Relaxed point defects in La2TiO5 (Pnma)

Each is one defect in a periodic cell, named by the atoms that it adds and removes. Nearby atoms may have rearranged, and its site needn't be the most stable one. Unless it was free, the lattice is the bulk crystal's, which may come from another functional.

La in place of one O atom (La25O59Ti12, charge +3), loosely relaxed in r2SCAN:
96
Lattice="-11.0384 0 0 0 0 -11.4307 0 -11.7866 0" pbc="T T T"
O -8.705 -2.865 -11.071
O -8.504 -6.852 -11.036
La -6.943 -8.777 -10.71
La -6.976 -4.931 -10.697
La -6.885 -0.98 -10.694
O -5.655 -10.771 -10.287
O -5.578 -6.846 -10.278
O -5.649 -2.955 -10.284
O -2.723 -10.848 -10.005
O -2.573 -6.854 -10.003
O -2.726 -2.888 -9.995
Ti -2.134 -8.793 -9.945
Ti -2.125 -4.899 -9.943
Ti -2.226 -0.963 -9.875
O -0.43 -8.831 -9.404
O -0.416 -4.866 -9.417
O -0.496 -0.967 -9.311
La -9.983 -6.865 -8.976
O -8.702 -0.939 -8.896
La -9.974 -10.68 -8.768
O -8.58 -8.81 -8.83
O -8.576 -4.934 -8.798
La -9.918 -3.035 -8.765
O -3.104 -8.832 -8.345
O -3.093 -4.893 -8.336
O -3.181 -0.973 -8.251
La -4.489 -10.775 -8.154
La -4.426 -6.858 -8.15
La -4.485 -2.955 -8.146
O -6.01 -0.966 -7.849
O -5.919 -8.795 -7.683
O -5.913 -4.93 -7.653
Ti -7.625 -8.777 -7.17
Ti -7.68 -0.954 -7.235
O -8.15 -10.78 -7.147
O -8.122 -6.867 -7.12
Ti -7.621 -4.952 -7.149
O -8.142 -2.937 -7.148
O -0.044 -6.867 -6.855
O -0.085 -10.772 -6.828
O -0.072 -2.951 -6.812
La -1.505 -0.972 -6.456
La -1.483 -8.808 -6.399
La -1.474 -4.917 -6.402
O -2.988 -10.76 -6.149
O -2.985 -6.863 -6.111
O -2.988 -2.971 -6.142
O -7.945 -0.971 -5.367
O -7.983 -8.817 -5.327
O -7.992 -4.906 -5.308
La -9.46 -10.79 -5.033
La -9.53 -6.871 -4.971
La -9.479 -2.92 -5.018
O -10.899 -0.957 -4.614
O -10.914 -8.871 -4.484
O -10.91 -4.874 -4.499
O -2.94 -0.973 -4.387
Ti -3.401 -10.737 -4.326
O -2.897 -8.817 -4.31
Ti -3.359 -6.865 -4.263
O -2.886 -4.916 -4.306
Ti -3.408 -3.001 -4.322
O -5.125 -10.769 -3.893
O -5.135 -2.971 -3.888
O -5.079 -6.856 -3.774
La -6.509 -8.818 -3.298
La -6.52 -4.928 -3.291
La -6.488 -0.96 -3.292
O -7.831 -10.799 -3.141
O -7.91 -6.891 -3.051
O -7.871 -2.904 -3.076
La -1.24 -0.965 -2.767
O -2.47 -10.784 -2.661
O -2.462 -2.951 -2.665
O -2.382 -6.873 -2.626
La -1.048 -4.911 -2.46
La -1.05 -8.846 -2.433
O -10.611 -6.888 -1.938
O -10.59 -2.821 -1.829
O -10.665 -10.966 -1.606
Ti -8.854 -10.714 -1.565
Ti -8.827 -3.135 -1.507
O -8.425 -8.856 -1.354
Ti -8.897 -6.938 -1.444
O -8.402 -4.93 -1.424
O -8.415 -0.883 -1.294
O -5.38 -8.833 -1.168
O -5.394 -4.877 -1.166
O -5.303 -0.97 -1.158
La -3.999 -10.746 -0.7
La -3.978 -6.859 -0.71
La -3.991 -2.97 -0.698
O -2.484 -8.838 -0.367
O -2.467 -4.878 -0.371
O -1.961 -1.002 -0.333
La -10.487 -1.051 -0.046

La in place of one O atom (La25O59Ti12, charge +5), loosely relaxed in r2SCAN:
96
Lattice="-11.0384 0 0 0 0 -11.4307 0 -11.7866 0" pbc="T T T"
O -8.694 -11.275 -11.322
O -8.692 -2.493 -11.325
O -8.484 -6.884 -11.022
La -6.886 -8.773 -10.655
La -6.884 -4.993 -10.655
La -6.791 -0.99 -10.545
O -5.632 -10.763 -10.267
O -5.552 -6.884 -10.273
O -5.626 -3.005 -10.267
O -2.725 -10.893 -10.019
Ti -2.096 -8.792 -9.971
O -2.526 -6.882 -10.027
Ti -2.102 -4.91 -9.97
O -2.715 -2.904 -10.015
Ti -2.232 -0.979 -9.887
O -0.38 -8.88 -9.465
O -0.384 -4.864 -9.468
O -0.46 -0.983 -9.422
La -9.967 -6.88 -8.987
La -9.917 -10.728 -8.773
O -8.55 -8.837 -8.82
O -8.549 -4.925 -8.82
La -9.914 -3.034 -8.769
O -8.668 -0.989 -8.822
O -3.058 -8.856 -8.363
O -3.058 -4.921 -8.356
O -3.157 -1 -8.257
La -4.448 -10.779 -8.14
La -4.385 -6.887 -8.135
La -4.451 -2.996 -8.135
O -5.995 -0.993 -7.913
O -5.913 -8.814 -7.703
O -5.911 -4.963 -7.701
Ti -7.608 -8.805 -7.15
Ti -7.607 -4.968 -7.15
Ti -7.642 -0.993 -7.21
O -8.124 -10.808 -7.124
O -8.109 -6.882 -7.106
O -8.122 -2.956 -7.123
O -0.024 -6.888 -6.87
O -0.035 -10.813 -6.838
O -0.034 -2.961 -6.835
La -1.497 -0.996 -6.475
La -1.44 -8.83 -6.434
La -1.438 -4.95 -6.432
O -2.936 -10.78 -6.167
O -2.933 -3.002 -6.166
O -2.965 -6.891 -6.136
O -7.967 -8.863 -5.29
O -7.966 -4.904 -5.291
O -7.901 -0.99 -5.334
La -9.474 -10.841 -5.022
La -9.509 -6.885 -4.979
La -9.473 -2.932 -5.02
O -10.938 -0.993 -4.631
O -10.895 -8.896 -4.498
O -10.895 -4.878 -4.496
Ti -3.437 -10.714 -4.381
Ti -3.435 -3.064 -4.381
O -3.096 -1 -4.406
O -2.897 -8.828 -4.349
Ti -3.387 -6.89 -4.305
O -2.898 -4.956 -4.348
O -5.194 -10.707 -4.041
O -5.194 -3.069 -4.043
O -5.118 -6.888 -3.814
La -6.272 -0.995 -3.478
La -6.514 -8.818 -3.29
La -6.514 -4.957 -3.292
O -7.939 -6.887 -3.031
O -7.896 -11.028 -2.909
O -7.895 -2.746 -2.911
La -1.343 -0.997 -2.829
O -2.539 -10.796 -2.704
O -2.424 -6.891 -2.661
O -2.537 -2.986 -2.705
La -1.105 -8.853 -2.493
La -1.105 -4.927 -2.492
O -10.642 -6.889 -1.909
O -10.661 -10.984 -1.841
O -10.66 -2.79 -1.842
Ti -8.923 -10.502 -1.527
Ti -8.923 -3.27 -1.529
O -8.409 -8.791 -1.356
Ti -8.93 -6.887 -1.423
O -8.411 -4.982 -1.357
O -5.395 -8.855 -1.172
O -5.396 -4.914 -1.173
O -5.372 -0.994 -1.19
La -4.002 -10.768 -0.693
La -3.955 -6.881 -0.717
La -3.999 -3.001 -0.696
O -2.477 -8.877 -0.387
O -2.476 -4.896 -0.391
O -2.009 -1.005 -0.372
La -10.603 -0.992 -0.15

La in place of one O atom (La25O59Ti12, charge -1), loosely relaxed in r2SCAN:
96
Lattice="-11.0384 0 0 0 0 -11.4307 0 -11.7866 0" pbc="T T T"
La -10.175 -1.029 -11.384
O -8.533 -6.858 -11.024
O -8.641 -2.958 -10.992
La -7.035 -4.882 -10.753
La -6.98 -8.81 -10.741
La -6.799 -0.985 -10.591
O -5.571 -10.688 -10.29
O -5.6 -6.859 -10.291
O -5.561 -3.035 -10.297
O -2.654 -10.809 -9.97
O -2.611 -6.858 -9.989
O -2.656 -2.918 -9.974
Ti -2.136 -8.827 -9.924
Ti -2.121 -4.89 -9.923
Ti -2.19 -0.982 -9.885
O -0.433 -8.819 -9.398
O -0.418 -4.897 -9.388
O -0.511 -0.986 -9.199
O -8.716 -0.876 -9.25
La -9.971 -6.872 -8.962
O -8.594 -8.838 -8.847
O -8.581 -4.946 -8.804
La -9.919 -2.973 -8.759
La -10.012 -10.765 -8.738
O -3.12 -8.825 -8.319
O -3.108 -4.894 -8.319
O -3.173 -0.975 -8.269
La -4.513 -10.805 -8.156
La -4.449 -6.854 -8.182
La -4.519 -2.931 -8.149
O -6.035 -0.972 -8.147
O -5.927 -8.8 -7.672
O -5.905 -4.937 -7.625
O -8.14 -10.773 -7.159
Ti -7.65 -8.797 -7.184
Ti -7.637 -4.93 -7.165
O -8.065 -2.955 -7.177
Ti -7.747 -0.947 -7.218
O -8.166 -6.888 -7.128
O -0.084 -6.875 -6.851
O -0.182 -10.666 -6.785
O -0.167 -3.055 -6.787
La -1.424 -0.983 -6.507
La -1.53 -8.798 -6.375
La -1.506 -4.923 -6.39
O -3.037 -10.781 -6.129
O -3.057 -6.857 -6.095
O -3.037 -2.943 -6.127
O -7.867 -0.967 -5.352
O -7.991 -8.83 -5.332
O -8.007 -4.92 -5.326
La -9.48 -10.831 -5.061
La -9.48 -2.889 -5.07
La -9.538 -6.874 -4.993
O -10.925 -0.964 -4.575
O -10.918 -8.834 -4.473
O -10.913 -4.905 -4.483
Ti -3.402 -10.78 -4.301
O -2.902 -8.814 -4.293
O -2.886 -4.904 -4.297
Ti -3.4 -2.965 -4.297
O -2.907 -0.969 -4.347
Ti -3.37 -6.861 -4.239
O -5.119 -10.796 -3.843
O -5.091 -6.863 -3.763
O -5.118 -2.957 -3.831
La -6.535 -8.837 -3.284
La -6.557 -4.917 -3.275
O -7.874 -10.8 -3.194
O -7.92 -2.94 -3.189
La -6.548 -0.982 -3.202
O -7.917 -6.9 -3.093
O -2.451 -10.771 -2.65
O -2.435 -2.95 -2.653
O -2.374 -6.855 -2.615
La -1.181 -0.961 -2.643
La -1.026 -8.842 -2.423
La -1.008 -4.877 -2.439
O -10.612 -6.867 -1.904
O -10.643 -2.77 -1.817
O -10.695 -10.905 -1.732
Ti -8.85 -10.736 -1.562
Ti -8.806 -3.002 -1.504
O -8.405 -8.841 -1.374
Ti -8.881 -6.888 -1.448
O -8.355 -4.932 -1.442
O -8.293 -0.956 -1.37
O -5.375 -8.801 -1.188
O -5.372 -4.91 -1.198
O -5.238 -0.982 -1.131
La -3.961 -10.776 -0.688
La -3.975 -6.845 -0.701
La -3.952 -2.964 -0.692
O -2.464 -8.831 -0.357
O -2.434 -4.889 -0.359
O -2.268 -0.968 -0.348

La in place of one O atom (La25O59Ti12, charge -3, atomic moments summing to 1.6 μB), relaxed in r2SCAN:
96
Lattice="-11.0384 0 0 0 0 -11.4307 0 -11.7866 0" pbc="T T T"
O -8.126 -10.794 -11.096
La -7.111 -8.518 -11.058
O -8.839 -6.797 -11.066
O -8.705 -3.017 -11.098
La -7.072 -1.255 -11.012
La -7.096 -4.939 -10.822
O -5.699 -6.753 -10.27
O -5.718 -3.076 -10.288
O -2.298 -10.812 -9.95
Ti -2.175 -8.788 -9.984
O -2.73 -6.86 -10.029
O -2.715 -2.971 -10.023
Ti -2.159 -1.02 -9.984
Ti -2.189 -4.913 -9.94
O -0.391 -8.765 -9.407
O -0.371 -1.07 -9.426
O -0.493 -4.908 -9.342
La -10.282 -10.801 -8.995
La -6.97 -10.778 -8.852
O -8.548 -8.884 -8.878
La -9.954 -6.894 -8.931
La -9.933 -2.926 -8.945
O -8.528 -0.93 -8.899
O -8.576 -4.912 -8.832
O -3.187 -4.913 -8.338
O -2.931 -8.765 -8.198
La -4.506 -6.958 -8.201
La -4.504 -2.865 -8.214
O -2.921 -1.059 -8.202
La -4.051 -10.807 -8.142
O -5.867 -8.933 -7.46
O -5.906 -4.906 -7.538
O -5.861 -0.877 -7.48
Ti -7.648 -4.908 -7.157
Ti -7.685 -8.747 -7.071
O -8.149 -6.844 -7.119
O -8.156 -2.974 -7.134
Ti -7.678 -1.063 -7.085
O -8.359 -10.809 -7.011
O -0.151 -10.811 -6.912
O -0.089 -6.851 -6.829
O -0.062 -2.963 -6.846
La -1.514 -4.911 -6.469
La -1.453 -8.797 -6.37
La -1.453 -1.029 -6.364
O -2.887 -10.805 -6.058
O -3.021 -6.856 -6.101
O -3.004 -2.97 -6.106
O -8.072 -4.899 -5.308
O -8.078 -8.827 -5.215
O -8.064 -1.01 -5.214
La -9.531 -10.811 -4.973
La -9.557 -2.972 -4.956
La -9.586 -6.851 -4.921
O -11.015 -4.887 -4.59
O -10.946 -8.885 -4.522
O -10.94 -0.973 -4.515
O -2.886 -8.828 -4.289
Ti -3.385 -6.882 -4.263
O -2.908 -4.92 -4.289
Ti -3.387 -2.951 -4.274
O -2.905 -0.992 -4.283
Ti -3.363 -10.788 -4.246
O -5.118 -10.785 -3.92
O -5.124 -2.952 -3.888
O -5.11 -6.889 -3.812
La -6.541 -0.977 -3.351
La -6.59 -8.816 -3.298
La -6.546 -4.93 -3.274
O -7.919 -6.838 -3.223
O -7.89 -10.815 -3.077
O -7.873 -2.967 -3.142
O -2.417 -10.801 -2.608
O -2.449 -6.89 -2.606
O -2.448 -2.948 -2.618
La -1.104 -4.932 -2.501
La -1.008 -8.838 -2.432
La -1.05 -0.979 -2.447
O -10.603 -6.844 -2.287
O -10.624 -2.994 -2.179
O -10.65 -10.826 -1.782
Ti -8.93 -2.97 -1.564
Ti -8.854 -10.797 -1.452
O -8.572 -8.816 -1.539
Ti -8.886 -6.808 -1.545
O -8.38 -4.903 -1.505
O -8.516 -1.04 -1.511
O -5.4 -0.988 -1.266
O -5.375 -8.93 -1.237
O -5.332 -4.86 -1.22
La -4.029 -6.893 -0.704
La -3.991 -2.934 -0.686
La -3.908 -10.799 -0.612
O -2.415 -8.818 -0.431
O -2.458 -4.922 -0.386
O -2.4 -1.005 -0.429

La in place of one O atom (La25O59Ti12, charge +2, atomic moments summing to 1 μB), loosely relaxed in r2SCAN:
96
Lattice="-11.0384 0 0 0 0 -11.4307 0 -11.7866 0" pbc="T T T"
O -8.511 -6.854 -11.014
O -8.749 -2.861 -10.991
La -6.935 -8.771 -10.718
La -6.999 -4.905 -10.718
La -6.926 -0.992 -10.717
O -5.654 -10.783 -10.275
O -5.584 -6.84 -10.274
O -5.646 -2.941 -10.276
O -2.692 -10.833 -10
O -2.572 -6.857 -10.007
O -2.692 -2.906 -9.987
Ti -2.122 -8.79 -9.947
Ti -2.112 -4.891 -9.94
Ti -2.208 -0.953 -9.896
O -0.416 -8.828 -9.41
O -0.408 -4.873 -9.397
O -0.463 -0.982 -9.381
La -9.961 -6.868 -8.963
La -9.966 -10.71 -8.785
O -8.569 -8.828 -8.831
O -8.556 -4.937 -8.78
La -9.891 -3.021 -8.776
O -8.656 -0.937 -8.82
O -3.099 -8.828 -8.346
O -3.093 -4.899 -8.337
O -3.165 -0.973 -8.276
La -4.484 -10.777 -8.157
La -4.426 -6.858 -8.154
La -4.482 -2.954 -8.147
O -5.963 -0.965 -7.766
O -5.91 -8.799 -7.665
O -5.893 -4.931 -7.601
Ti -7.622 -8.79 -7.162
Ti -7.65 -0.96 -7.192
O -8.134 -10.773 -7.122
O -8.12 -6.877 -7.117
Ti -7.612 -4.948 -7.13
O -8.112 -2.944 -7.115
O -0.045 -6.876 -6.852
O -0.093 -10.779 -6.849
O -0.081 -2.944 -6.808
La -1.503 -0.977 -6.457
La -1.484 -8.813 -6.407
La -1.468 -4.915 -6.417
O -2.996 -10.758 -6.155
O -2.993 -2.97 -6.152
O -2.981 -6.864 -6.115
O -7.985 -8.813 -5.318
O -8.008 -4.925 -5.298
O -7.973 -0.965 -5.338
La -9.474 -10.791 -5.036
La -9.529 -6.875 -4.968
La -9.497 -2.924 -4.996
O -10.922 -0.943 -4.626
O -10.926 -8.87 -4.486
O -10.924 -4.892 -4.514
O -2.963 -0.969 -4.402
Ti -3.42 -10.733 -4.332
O -2.905 -8.816 -4.32
Ti -3.359 -6.862 -4.265
O -2.893 -4.913 -4.318
Ti -3.424 -3 -4.33
O -5.145 -10.77 -3.905
O -5.151 -2.969 -3.905
O -5.079 -6.858 -3.775
La -6.516 -8.816 -3.287
La -6.532 -4.923 -3.276
La -6.52 -0.971 -3.269
O -7.863 -10.787 -3.149
O -7.913 -6.897 -3.052
O -7.881 -2.917 -3.132
La -1.262 -0.961 -2.776
O -2.494 -10.771 -2.666
O -2.491 -2.95 -2.674
O -2.379 -6.869 -2.632
La -1.035 -4.883 -2.463
La -1.043 -8.849 -2.428
O -10.608 -6.872 -1.929
O -10.643 -2.799 -1.913
O -10.673 -10.971 -1.639
Ti -8.833 -10.712 -1.549
Ti -8.807 -3.078 -1.512
Ti -8.89 -6.898 -1.433
O -8.352 -4.936 -1.398
O -8.415 -8.847 -1.335
O -8.381 -0.892 -1.32
O -5.366 -8.825 -1.168
O -5.368 -4.88 -1.169
O -5.301 -0.973 -1.156
La -3.991 -10.761 -0.687
La -3.971 -6.848 -0.704
La -3.976 -2.959 -0.686
O -2.47 -8.837 -0.37
O -2.442 -4.878 -0.372
O -2.118 -1.005 -0.359
La -10.51 -1.152 -0.169

La in place of one O atom (La25O59Ti12, charge +4, atomic moments summing to 0.7 μB), loosely relaxed in r2SCAN:
96
Lattice="-11.0384 0 0 0 0 -11.4307 0 -11.7866 0" pbc="T T T"
O -8.715 -11.254 -11.28
O -8.711 -2.523 -11.277
O -8.486 -6.885 -11.022
La -6.894 -8.787 -10.666
La -6.891 -4.984 -10.669
La -6.813 -0.992 -10.548
O -5.624 -10.772 -10.262
O -5.564 -6.887 -10.28
O -5.622 -2.999 -10.263
O -2.675 -10.856 -10.009
Ti -2.087 -8.811 -9.971
O -2.54 -6.885 -10.033
Ti -2.089 -4.91 -9.97
O -2.666 -2.926 -10.01
Ti -2.221 -0.978 -9.891
O -0.371 -8.879 -9.463
O -0.371 -4.873 -9.464
O -0.428 -0.984 -9.36
La -9.951 -6.883 -8.976
La -9.898 -10.76 -8.797
O -8.537 -8.843 -8.815
O -8.535 -4.922 -8.815
La -9.896 -3.004 -8.793
O -8.61 -0.988 -8.777
O -3.053 -8.847 -8.357
O -3.052 -4.927 -8.354
O -3.165 -0.996 -8.264
La -4.438 -10.78 -8.141
La -4.381 -6.887 -8.145
La -4.439 -2.993 -8.141
O -5.963 -0.994 -7.864
O -5.902 -8.815 -7.683
O -5.9 -4.96 -7.679
Ti -7.616 -0.996 -7.176
O -8.103 -10.804 -7.105
Ti -7.601 -8.814 -7.143
O -8.108 -6.883 -7.101
Ti -7.601 -4.961 -7.142
O -8.101 -2.961 -7.104
O -0.023 -6.887 -6.87
O -0.022 -10.799 -6.841
O -0.022 -2.972 -6.838
La -1.473 -0.994 -6.513
La -1.435 -8.829 -6.438
La -1.434 -4.946 -6.437
O -2.922 -10.782 -6.176
O -2.921 -2.996 -6.177
O -2.967 -6.889 -6.145
O -7.968 -8.857 -5.28
O -7.969 -4.911 -5.28
O -7.912 -0.991 -5.304
La -9.476 -10.833 -5.018
La -9.507 -6.887 -4.982
La -9.479 -2.935 -5.016
O -10.936 -0.99 -4.659
O -10.901 -8.887 -4.503
O -10.9 -4.887 -4.501
Ti -3.449 -10.722 -4.396
O -2.907 -8.825 -4.364
O -2.906 -4.956 -4.364
Ti -3.448 -3.055 -4.397
O -3.149 -0.998 -4.414
Ti -3.396 -6.888 -4.313
O -5.214 -10.7 -4.087
O -5.213 -3.074 -4.088
O -5.129 -6.887 -3.825
La -6.267 -0.993 -3.47
La -6.52 -8.828 -3.276
La -6.519 -4.947 -3.277
O -7.935 -6.887 -3.027
O -7.895 -11.033 -2.893
O -7.894 -2.737 -2.893
La -1.354 -0.996 -2.839
O -2.557 -10.788 -2.722
O -2.436 -6.89 -2.669
O -2.556 -2.991 -2.722
La -1.114 -8.854 -2.501
La -1.115 -4.924 -2.499
O -10.687 -10.96 -1.864
O -10.646 -6.889 -1.918
O -10.686 -2.814 -1.865
Ti -8.941 -10.523 -1.511
Ti -8.94 -3.25 -1.511
O -8.419 -8.797 -1.356
Ti -8.933 -6.887 -1.424
O -8.421 -4.976 -1.359
O -5.39 -8.86 -1.171
O -5.39 -4.912 -1.173
O -5.392 -0.994 -1.192
La -3.968 -10.797 -0.676
La -3.946 -6.884 -0.715
La -3.966 -2.974 -0.677
O -2.465 -8.876 -0.394
O -2.465 -4.898 -0.395
O -2.107 -0.996 -0.438
La -10.697 -0.995 -0.169

La in place of one O atom (La25O59Ti12, charge -2, atomic moments summing to 0.9 μB), relaxed in r2SCAN:
96
Lattice="-11.0384 0 0 0 0 -11.4307 0 -11.7866 0" pbc="T T T"
O -8.123 -10.805 -11.07
O -8.678 -6.814 -11.092
O -8.679 -3.01 -11.094
La -7.083 -8.585 -11.006
La -7.083 -1.239 -11.006
La -7.087 -4.912 -10.79
O -5.7 -6.767 -10.3
O -5.7 -3.058 -10.301
O -2.319 -10.808 -9.959
Ti -2.162 -8.792 -9.988
O -2.713 -6.859 -10.03
O -2.713 -2.965 -10.03
Ti -2.159 -1.021 -9.989
Ti -2.184 -4.906 -9.943
O -0.372 -8.762 -9.463
O -0.369 -1.067 -9.471
O -0.484 -4.911 -9.359
La -10.275 -10.804 -8.998
O -8.548 -8.894 -8.869
La -9.944 -6.896 -8.948
La -9.943 -2.927 -8.947
O -8.543 -0.933 -8.87
La -6.961 -10.806 -8.813
O -8.589 -4.912 -8.834
O -3.178 -4.912 -8.342
O -2.918 -8.768 -8.211
La -4.498 -6.956 -8.208
La -4.497 -2.866 -8.21
O -2.914 -1.054 -8.212
La -4.048 -10.805 -8.133
O -5.917 -4.911 -7.585
O -5.865 -8.928 -7.461
O -5.864 -0.896 -7.457
Ti -7.65 -4.911 -7.165
Ti -7.681 -8.75 -7.07
O -8.156 -6.842 -7.127
O -8.156 -2.982 -7.126
Ti -7.681 -1.075 -7.069
O -8.349 -10.806 -6.982
O -0.147 -10.805 -6.913
O -0.06 -6.859 -6.848
O -0.06 -2.964 -6.845
La -1.508 -4.911 -6.471
La -1.451 -8.795 -6.362
La -1.452 -1.028 -6.359
O -2.883 -10.805 -6.06
O -3.002 -6.856 -6.112
O -3.003 -2.967 -6.112
O -8.062 -4.912 -5.305
O -8.083 -8.807 -5.21
O -8.084 -1.018 -5.209
La -9.538 -10.805 -4.956
La -9.561 -6.848 -4.955
La -9.564 -2.976 -4.95
O -11.006 -4.914 -4.583
O -10.944 -8.848 -4.51
O -10.944 -0.974 -4.509
Ti -3.364 -10.8 -4.25
O -2.9 -8.832 -4.289
Ti -3.392 -6.875 -4.281
O -2.914 -4.911 -4.298
Ti -3.392 -2.943 -4.281
O -2.9 -0.99 -4.289
O -5.117 -10.802 -3.91
O -5.127 -6.878 -3.884
O -5.126 -2.943 -3.882
La -6.561 -8.845 -3.342
La -6.544 -4.911 -3.298
La -6.559 -0.976 -3.344
O -7.891 -10.805 -3.079
O -7.884 -6.853 -3.133
O -7.877 -2.969 -3.131
O -2.429 -10.804 -2.605
O -2.459 -6.883 -2.62
O -2.457 -2.94 -2.62
La -1.129 -4.912 -2.507
La -1.049 -8.846 -2.442
La -1.049 -0.977 -2.443
O -10.64 -6.829 -2.154
O -10.636 -2.995 -2.169
O -10.655 -10.804 -1.8
Ti -8.946 -6.836 -1.56
Ti -8.945 -2.986 -1.561
O -8.511 -8.78 -1.509
O -8.411 -4.912 -1.499
O -8.516 -1.043 -1.508
Ti -8.868 -10.805 -1.448
O -5.411 -8.832 -1.253
O -5.411 -0.99 -1.254
O -5.391 -4.911 -1.218
La -4 -6.884 -0.692
La -4 -2.935 -0.692
La -3.917 -10.805 -0.619
O -2.436 -8.829 -0.434
O -2.474 -4.911 -0.39
O -2.435 -0.995 -0.434

La in place of one Ti atom (La25O60Ti11, charge -1), loosely relaxed in r2SCAN:
96
Lattice="-11.0384 0 0 0 0 -11.4307 0 -11.7866 0" pbc="T T T"
O -8.542 -6.821 -10.968
O -8.541 -3.003 -10.967
La -7.014 -4.914 -10.707
O -8.356 -10.804 -10.616
La -6.966 -8.818 -10.624
La -6.965 -1.002 -10.624
O -5.575 -6.854 -10.25
O -5.578 -2.97 -10.252
O -5.532 -10.803 -10.233
O -2.567 -10.806 -10.022
Ti -2.092 -8.848 -9.994
O -2.593 -6.874 -10.029
Ti -2.109 -4.912 -9.988
O -2.594 -2.951 -10.029
Ti -2.092 -0.978 -9.994
O -0.372 -8.86 -9.503
O -0.391 -4.912 -9.51
O -0.372 -0.964 -9.504
La -9.957 -6.86 -8.962
La -9.958 -2.963 -8.959
La -9.907 -10.806 -8.828
O -8.593 -4.911 -8.766
O -8.628 -8.797 -8.71
O -8.627 -1.027 -8.711
O -3.086 -8.838 -8.374
O -3.077 -4.912 -8.357
O -3.085 -0.986 -8.374
La -4.437 -10.805 -8.163
La -4.433 -6.871 -8.176
La -4.433 -2.953 -8.178
O -5.92 -8.831 -7.675
O -5.919 -0.993 -7.675
O -5.894 -4.912 -7.638
O -8.101 -10.805 -7.087
Ti -7.633 -8.833 -7.121
O -8.104 -6.859 -7.089
Ti -7.618 -4.912 -7.141
O -8.103 -2.964 -7.089
Ti -7.632 -0.991 -7.121
O -0.097 -6.842 -6.909
O -0.098 -2.982 -6.907
O -0.109 -10.803 -6.809
La -1.497 -8.824 -6.448
La -1.49 -4.911 -6.43
La -1.493 -0.999 -6.448
O -3.001 -10.806 -6.155
O -3.018 -6.869 -6.148
O -3.019 -2.954 -6.148
O -8.054 -8.828 -5.289
O -8.007 -4.911 -5.298
O -8.052 -0.997 -5.289
La -9.532 -6.862 -5.015
La -9.533 -2.96 -5.015
La -9.601 -10.807 -4.931
O -10.991 -8.727 -4.635
O -10.991 -1.097 -4.633
O -10.966 -4.912 -4.532
O -2.949 -8.828 -4.356
O -2.927 -4.912 -4.357
O -2.949 -0.996 -4.357
Ti -3.472 -10.806 -4.328
Ti -3.432 -6.851 -4.306
Ti -3.432 -2.974 -4.306
O -5.203 -10.806 -3.955
O -5.157 -6.865 -3.858
O -5.156 -2.958 -3.857
O -7.895 -10.805 -3.171
La -6.606 -8.839 -3.23
La -6.596 -4.912 -3.245
La -6.606 -0.985 -3.228
O -7.973 -6.845 -3.101
O -7.974 -2.978 -3.101
O -10.941 -10.805 -2.664
O -2.623 -10.806 -2.654
O -2.489 -6.831 -2.663
O -2.487 -2.994 -2.663
La -1.194 -8.837 -2.602
La -1.194 -0.988 -2.601
La -1.056 -4.913 -2.463
O -10.628 -6.916 -1.908
O -10.628 -2.909 -1.907
Ti -8.894 -6.843 -1.42
O -8.364 -4.912 -1.384
Ti -8.893 -2.98 -1.419
La -9.178 -10.805 -1.293
O -8.241 -8.661 -1.313
O -8.24 -1.163 -1.312
O -5.396 -4.913 -1.161
O -5.372 -8.845 -1.142
O -5.373 -0.981 -1.141
La -4.004 -10.807 -0.664
La -3.998 -6.882 -0.69
La -3.997 -2.945 -0.69
O -2.445 -8.841 -0.41
O -2.476 -4.913 -0.408
O -2.444 -0.984 -0.41
